Relaxed structures from a DFT study of HNMe2 adsorbed on bare NiAl(110)

They can include metastable forms and reference structures, such as a clean host or a free molecule. Learned potentials proposed many of the starting structures, and made any amorphous part.

A slab (Al32C2H7NNi32), relaxed in r2SCAN+rVV10 with the first 32 atoms held:
74
Lattice="11.4299 0 0 -5.7149 8.0822 0 0 0 27" pbc="T T F"
Al 1.429 0 5
Al 4.286 0 5
Al 7.144 0 5
Al 10.001 0 5
Ni 0 2.021 5
Ni 2.857 2.021 5
Ni 5.715 2.021 5
Ni 8.572 2.021 5
Al -1.429 4.041 5
Al 1.429 4.041 5
Al 4.286 4.041 5
Al 7.144 4.041 5
Ni -2.857 6.062 5
Ni 0 6.062 5
Ni 2.857 6.062 5
Ni 5.715 6.062 5
Ni 0 0 7.021
Ni 2.857 0 7.021
Ni 5.715 0 7.021
Ni 8.572 0 7.021
Al -1.429 2.021 7.021
Al 1.429 2.021 7.021
Al 4.286 2.021 7.021
Al 7.144 2.021 7.021
Ni -2.857 4.041 7.021
Ni 0 4.041 7.021
Ni 2.857 4.041 7.021
Ni 5.715 4.041 7.021
Al -4.286 6.062 7.021
Al -1.429 6.062 7.021
Al 1.429 6.062 7.021
Al 4.286 6.062 7.021
Al 4.287 0.002 9.041
Al 10.003 0.004 9.043
Ni 0.004 2.022 9.011
Ni 2.855 2.019 9.008
Ni 5.717 2.019 9.008
Ni 8.57 2.022 9.009
Al -1.429 4.04 9.041
Al 1.427 4.046 9.033
Al 4.285 4.037 9.042
Al 7.147 4.043 9.031
Ni -2.857 6.063 9.008
Ni -0.002 6.061 9.008
Ni 2.883 6.062 9.048
Ni 5.693 6.061 9.042
Al -4.285 8.079 9.035
Al 1.426 8.08 9.032
Ni 0.004 0.004 10.937
Ni 2.859 0.007 10.945
Ni 5.715 0.005 10.944
Ni 0 4.038 10.947
Ni 2.851 4.044 10.933
Ni 5.722 4.043 10.926
Ni 8.57 4.041 10.943
Ni 2.851 8.081 10.93
Al 1.43 2.023 11.137
Al 4.287 2.031 11.135
Al 7.144 2.022 11.13
Al 9.999 2.018 11.13
Al -4.273 6.068 11.104
Al -1.43 6.063 11.132
Al 1.413 6.063 11.102
Al 4.302 6.071 11.385
H 3.399 5.249 13.537
N 4.164 5.924 13.486
H 5.598 4.391 13.67
H 2.844 7.556 13.696
H 6.174 6.016 14.078
H 4.537 7.902 14.064
C 5.332 5.328 14.162
C 3.744 7.163 14.172
H 5.115 5.151 15.219
H 3.556 6.971 15.232

A slab (Al32C2H7NNi32), relaxed in r2SCAN+rVV10 with the first 32 atoms held:
74
Lattice="11.4299 0 0 -5.7149 8.0822 0 0 0 27" pbc="T T F"
Al 1.429 0 5
Al 4.286 0 5
Al 7.144 0 5
Al 10.001 0 5
Ni 0 2.021 5
Ni 2.857 2.021 5
Ni 5.715 2.021 5
Ni 8.572 2.021 5
Al -1.429 4.041 5
Al 1.429 4.041 5
Al 4.286 4.041 5
Al 7.144 4.041 5
Ni -2.857 6.062 5
Ni 0 6.062 5
Ni 2.857 6.062 5
Ni 5.715 6.062 5
Ni 0 0 7.021
Ni 2.857 0 7.021
Ni 5.715 0 7.021
Ni 8.572 0 7.021
Al -1.429 2.021 7.021
Al 1.429 2.021 7.021
Al 4.286 2.021 7.021
Al 7.144 2.021 7.021
Ni -2.857 4.041 7.021
Ni 0 4.041 7.021
Ni 2.857 4.041 7.021
Ni 5.715 4.041 7.021
Al -4.286 6.062 7.021
Al -1.429 6.062 7.021
Al 1.429 6.062 7.021
Al 4.286 6.062 7.021
Al 4.287 0.002 9.041
Al 10.002 0.005 9.043
Ni 0.003 2.022 9.011
Ni 2.855 2.019 9.009
Ni 5.717 2.019 9.008
Ni 8.57 2.022 9.009
Al -1.429 4.04 9.042
Al 1.427 4.045 9.034
Al 4.285 4.037 9.042
Al 7.146 4.044 9.031
Ni -2.857 6.063 9.008
Ni -0.002 6.061 9.008
Ni 2.884 6.062 9.048
Ni 5.692 6.061 9.042
Al -4.285 8.079 9.035
Al 1.426 8.08 9.032
Ni 0.002 0.003 10.937
Ni 2.86 0.007 10.946
Ni 5.715 0.005 10.944
Ni -0.001 4.038 10.947
Ni 2.852 4.044 10.933
Ni 5.721 4.044 10.927
Ni 8.57 4.041 10.944
Ni 2.851 8.081 10.93
Al 1.43 2.023 11.137
Al 4.287 2.031 11.136
Al 7.143 2.022 11.13
Al 9.999 2.017 11.131
Al -4.274 6.068 11.103
Al -1.431 6.063 11.132
Al 1.412 6.062 11.101
Al 4.3 6.072 11.389
H 3.419 5.223 13.543
N 4.161 5.924 13.489
H 5.644 4.438 13.679
H 2.788 7.512 13.701
H 6.17 6.084 14.073
H 4.467 7.913 14.072
C 5.35 5.37 14.164
C 3.699 7.147 14.177
H 5.143 5.194 15.223
H 3.516 6.948 15.236

A slab (Al32C2H7NNi32), relaxed in r2SCAN+rVV10 with the first 32 atoms held:
74
Lattice="11.4299 0 0 -5.7149 8.0822 0 0 0 27" pbc="T T F"
Al 1.429 0 5
Al 4.286 0 5
Al 7.144 0 5
Al 10.001 0 5
Ni 0 2.021 5
Ni 2.857 2.021 5
Ni 5.715 2.021 5
Ni 8.572 2.021 5
Al -1.429 4.041 5
Al 1.429 4.041 5
Al 4.286 4.041 5
Al 7.144 4.041 5
Ni -2.857 6.062 5
Ni 0 6.062 5
Ni 2.857 6.062 5
Ni 5.715 6.062 5
Ni 0 0 7.021
Ni 2.857 0 7.021
Ni 5.715 0 7.021
Ni 8.572 0 7.021
Al -1.429 2.021 7.021
Al 1.429 2.021 7.021
Al 4.286 2.021 7.021
Al 7.144 2.021 7.021
Ni -2.857 4.041 7.021
Ni 0 4.041 7.021
Ni 2.857 4.041 7.021
Ni 5.715 4.041 7.021
Al -4.286 6.062 7.021
Al -1.429 6.062 7.021
Al 1.429 6.062 7.021
Al 4.286 6.062 7.021
Al 4.288 0.003 9.032
Al 10 0.004 9.035
Ni 0.022 2.022 9.041
Ni 2.832 2.021 9.048
Ni 5.717 2.021 9.008
Ni 8.572 2.019 9.008
Al -1.432 4.04 9.031
Al 1.429 4.046 9.042
Al 4.288 4.037 9.033
Al 7.144 4.042 9.041
Ni -2.855 6.061 9.009
Ni -0.002 6.064 9.008
Ni 2.86 6.064 9.009
Ni 5.711 6.061 9.011
Al -4.288 8.078 9.043
Al 1.428 8.081 9.041
Ni 2.864 0.002 10.929
Ni -2.856 4.042 10.943
Ni -0.007 4.04 10.926
Ni 2.864 4.039 10.932
Ni 5.715 4.045 10.947
Ni 0 8.078 10.944
Ni 2.856 8.076 10.946
Ni 5.712 8.08 10.937
Al 4.303 2.021 11.102
Al 7.145 2.02 11.132
Al 9.988 2.015 11.104
Al -4.284 6.066 11.13
Al -1.429 6.061 11.131
Al 1.428 6.052 11.135
Al 4.285 6.06 11.137
Al 1.414 2.012 11.384
N 1.555 2.162 13.486
H 2.316 2.842 13.538
H 2.886 0.539 13.695
H 0.112 3.685 13.67
H 1.196 0.181 14.065
H -0.455 2.057 14.076
C 1.985 0.926 14.171
C 0.383 2.75 14.161
H 2.173 1.119 15.231
H 0.598 2.928 15.218

A slab (Al32C2H7NNi32), relaxed in r2SCAN+rVV10 with the first 32 atoms held:
74
Lattice="11.4299 0 0 -5.7149 8.0822 0 0 0 27" pbc="T T F"
Al 1.429 0 5
Al 4.286 0 5
Al 7.144 0 5
Al 10.001 0 5
Ni 0 2.021 5
Ni 2.857 2.021 5
Ni 5.715 2.021 5
Ni 8.572 2.021 5
Al -1.429 4.041 5
Al 1.429 4.041 5
Al 4.286 4.041 5
Al 7.144 4.041 5
Ni -2.857 6.062 5
Ni 0 6.062 5
Ni 2.857 6.062 5
Ni 5.715 6.062 5
Ni 0 0 7.021
Ni 2.857 0 7.021
Ni 5.715 0 7.021
Ni 8.572 0 7.021
Al -1.429 2.021 7.021
Al 1.429 2.021 7.021
Al 4.286 2.021 7.021
Al 7.144 2.021 7.021
Ni -2.857 4.041 7.021
Ni 0 4.041 7.021
Ni 2.857 4.041 7.021
Ni 5.715 4.041 7.021
Al -4.286 6.062 7.021
Al -1.429 6.062 7.021
Al 1.429 6.062 7.021
Al 4.286 6.062 7.021
Al 4.287 0.002 9.041
Al 10.003 0.004 9.043
Ni 0.004 2.022 9.011
Ni 2.855 2.019 9.008
Ni 5.717 2.018 9.008
Ni 8.57 2.022 9.009
Al -1.429 4.04 9.041
Al 1.427 4.045 9.033
Al 4.285 4.037 9.042
Al 7.147 4.043 9.031
Ni -2.857 6.063 9.008
Ni -0.002 6.061 9.008
Ni 2.883 6.062 9.048
Ni 5.693 6.06 9.041
Al -4.285 8.079 9.035
Al 1.426 8.08 9.032
Ni 0.004 0.003 10.937
Ni 2.859 0.007 10.946
Ni 5.715 0.005 10.944
Ni 0 4.038 10.947
Ni 2.851 4.044 10.932
Ni 5.722 4.043 10.926
Ni 8.57 4.041 10.943
Ni 2.851 8.081 10.93
Al 1.43 2.023 11.137
Al 4.287 2.03 11.135
Al 7.144 2.022 11.13
Al 9.999 2.018 11.129
Al -4.273 6.067 11.105
Al -1.43 6.063 11.132
Al 1.413 6.063 11.103
Al 4.301 6.07 11.384
H 3.376 5.279 13.542
N 4.162 5.93 13.486
H 5.551 4.356 13.665
H 2.892 7.601 13.696
H 6.174 5.962 14.076
H 4.596 7.898 14.056
C 5.312 5.299 14.159
C 3.781 7.182 14.169
H 5.091 5.127 15.216
H 3.593 7 15.231

A slab (Al32C2H7NNi32), relaxed in r2SCAN+rVV10 with the first 32 atoms held:
74
Lattice="11.4299 0 0 -5.7149 8.0822 0 0 0 27" pbc="T T F"
Al 1.429 0 5
Al 4.286 0 5
Al 7.144 0 5
Al 10.001 0 5
Ni 0 2.021 5
Ni 2.857 2.021 5
Ni 5.715 2.021 5
Ni 8.572 2.021 5
Al -1.429 4.041 5
Al 1.429 4.041 5
Al 4.286 4.041 5
Al 7.144 4.041 5
Ni -2.857 6.062 5
Ni 0 6.062 5
Ni 2.857 6.062 5
Ni 5.715 6.062 5
Ni 0 0 7.021
Ni 2.857 0 7.021
Ni 5.715 0 7.021
Ni 8.572 0 7.021
Al -1.429 2.021 7.021
Al 1.429 2.021 7.021
Al 4.286 2.021 7.021
Al 7.144 2.021 7.021
Ni -2.857 4.041 7.021
Ni 0 4.041 7.021
Ni 2.857 4.041 7.021
Ni 5.715 4.041 7.021
Al -4.286 6.062 7.021
Al -1.429 6.062 7.021
Al 1.429 6.062 7.021
Al 4.286 6.062 7.021
Al 1.429 0 9.042
Al 4.286 0 9.042
Al 7.144 0 9.042
Al 10 0 9.042
Ni -0.001 2.021 9.013
Ni 2.857 2.022 9.014
Ni 5.716 2.021 9.014
Ni 8.573 2.021 9.014
Al -1.429 4.042 9.043
Al 1.428 4.042 9.041
Al 4.286 4.042 9.042
Al 7.144 4.042 9.042
Ni -2.857 6.061 9.014
Ni 0 6.061 9.014
Ni 2.857 6.061 9.015
Ni 5.715 6.062 9.013
Ni -0.001 0 10.946
Ni 2.858 0.004 10.949
Ni 5.716 0.001 10.946
Ni 8.572 0.001 10.947
Ni -2.858 4.043 10.949
Ni 0.001 4.042 10.948
Ni 5.715 4.042 10.947
Ni 2.856 4.04 10.952
Al -1.429 2.022 11.142
Al 1.426 2.02 11.133
Al 4.289 2.02 11.136
Al 7.145 2.022 11.142
Al -4.286 6.063 11.142
Al -1.428 6.063 11.143
Al 1.428 6.063 11.142
Al 4.286 6.062 11.141
H 2.781 4.025 13.496
H 1.782 1.775 14.021
H 4.237 2.033 13.986
H 4.925 3.638 14.34
H 0.785 3.207 14.389
N 2.837 3.6 14.423
C 1.722 2.701 14.628
C 4.117 2.952 14.598
H 4.234 2.652 15.643
H 1.691 2.392 15.676

A slab (Al32C2H7NNi32), relaxed in rev-vdW-DF2 with the first 32 atoms held:
74
Lattice="11.5225 0 0 -5.7612 8.1476 0 0 0 27.2187" pbc="T T F"
Al 1.441 0 5.04
Al 4.321 0 5.04
Al 7.202 0 5.04
Al 10.082 0 5.04
Ni 0 2.037 5.04
Ni 2.88 2.037 5.04
Ni 5.761 2.037 5.04
Ni 8.641 2.037 5.04
Al -1.441 4.074 5.04
Al 1.441 4.074 5.04
Al 4.321 4.074 5.04
Al 7.202 4.074 5.04
Ni -2.88 6.111 5.04
Ni 0 6.111 5.04
Ni 2.88 6.111 5.04
Ni 5.761 6.111 5.04
Ni 0 0 7.078
Ni 2.88 0 7.078
Ni 5.761 0 7.078
Ni 8.641 0 7.078
Al -1.441 2.037 7.078
Al 1.441 2.037 7.078
Al 4.321 2.037 7.078
Al 7.202 2.037 7.078
Ni -2.88 4.074 7.078
Ni 0 4.074 7.078
Ni 2.88 4.074 7.078
Ni 5.761 4.074 7.078
Al -4.321 6.111 7.078
Al -1.441 6.111 7.078
Al 1.441 6.111 7.078
Al 4.321 6.111 7.078
Al 4.321 0.002 9.117
Al 10.084 0.001 9.117
Ni 0.003 2.037 9.081
Ni 2.878 2.036 9.078
Ni 5.762 2.036 9.078
Ni 8.641 2.036 9.079
Al -1.441 4.073 9.118
Al 1.437 4.078 9.11
Al 4.319 4.072 9.117
Al 7.206 4.075 9.106
Ni -2.881 6.112 9.079
Ni -0.002 6.11 9.078
Ni 2.903 6.111 9.114
Ni 5.743 6.109 9.106
Al -4.32 8.145 9.112
Al 1.437 8.145 9.107
Ni 0.001 0.003 11.031
Ni 2.883 0.007 11.04
Ni 5.76 0.005 11.038
Ni -0.001 4.07 11.041
Ni 2.875 4.076 11.026
Ni 5.767 4.074 11.016
Ni 8.641 4.073 11.038
Ni 2.877 8.146 11.019
Al 1.442 2.039 11.237
Al 4.322 2.047 11.236
Al 7.202 2.037 11.229
Al 10.08 2.033 11.231
Al -4.311 6.116 11.204
Al -1.442 6.112 11.233
Al 1.427 6.112 11.201
Al 4.338 6.12 11.484
H 3.39 5.3 13.637
N 4.18 5.964 13.604
H 5.576 4.383 13.773
H 2.889 7.63 13.803
H 6.202 5.998 14.203
H 4.596 7.94 14.197
C 5.334 5.329 14.279
C 3.78 7.212 14.293
H 5.111 5.143 15.342
H 3.572 7.022 15.359

A slab (Al32C2H7NNi32), relaxed in vdW-DF2 with the first 32 atoms held:
74
Lattice="11.7522 0 0 -5.8761 8.3101 0 0 0 27.7614" pbc="T T F"
Al 1.469 0 5.141
Al 4.407 0 5.141
Al 7.346 0 5.141
Al 10.283 0 5.141
Ni 0 2.078 5.141
Ni 2.938 2.078 5.141
Ni 5.876 2.078 5.141
Ni 8.814 2.078 5.141
Al -1.469 4.155 5.141
Al 1.469 4.155 5.141
Al 4.407 4.155 5.141
Al 7.346 4.155 5.141
Ni -2.938 6.233 5.141
Ni 0 6.233 5.141
Ni 2.938 6.233 5.141
Ni 5.876 6.233 5.141
Ni 0 0 7.219
Ni 2.938 0 7.219
Ni 5.876 0 7.219
Ni 8.814 0 7.219
Al -1.469 2.078 7.219
Al 1.469 2.078 7.219
Al 4.407 2.078 7.219
Al 7.346 2.078 7.219
Ni -2.938 4.155 7.219
Ni 0 4.155 7.219
Ni 2.938 4.155 7.219
Ni 5.876 4.155 7.219
Al -4.407 6.233 7.219
Al -1.469 6.233 7.219
Al 1.469 6.233 7.219
Al 4.407 6.233 7.219
Ni 2.936 2.077 9.249
Ni 5.876 2.078 9.25
Al 4.407 0 9.312
Ni 0.002 2.077 9.252
Ni 8.814 2.076 9.251
Al -1.469 4.155 9.312
Al 1.469 4.157 9.308
Al 4.405 4.157 9.307
Al 7.347 4.155 9.303
Ni -2.94 6.234 9.251
Ni 0 6.231 9.251
Ni 2.953 6.232 9.266
Ni 5.865 6.231 9.258
Al -4.408 8.308 9.31
Al 1.467 8.309 9.304
Al 4.41 8.308 9.307
Ni 2.939 0.006 11.281
Ni 5.877 0.003 11.279
Ni 0 4.151 11.282
Ni 2.951 4.164 11.271
Ni 5.863 4.161 11.259
Ni 8.811 4.155 11.278
Ni 2.951 8.3 11.261
Ni 5.859 8.305 11.277
Al -4.406 6.237 11.429
Al 1.465 6.232 11.429
Al 1.47 2.079 11.463
Al 4.408 2.083 11.469
Al 7.345 2.077 11.455
Al 10.281 2.076 11.464
Al -1.47 6.233 11.467
Al 4.425 6.241 11.8
H 3.495 5.43 14.046
N 4.273 6.094 13.987
H 5.69 4.523 14.188
H 2.96 7.752 14.211
H 6.304 6.138 14.587
H 4.658 8.09 14.578
C 5.449 5.467 14.675
C 3.858 7.357 14.684
H 5.231 5.298 15.733
H 3.669 7.168 15.745
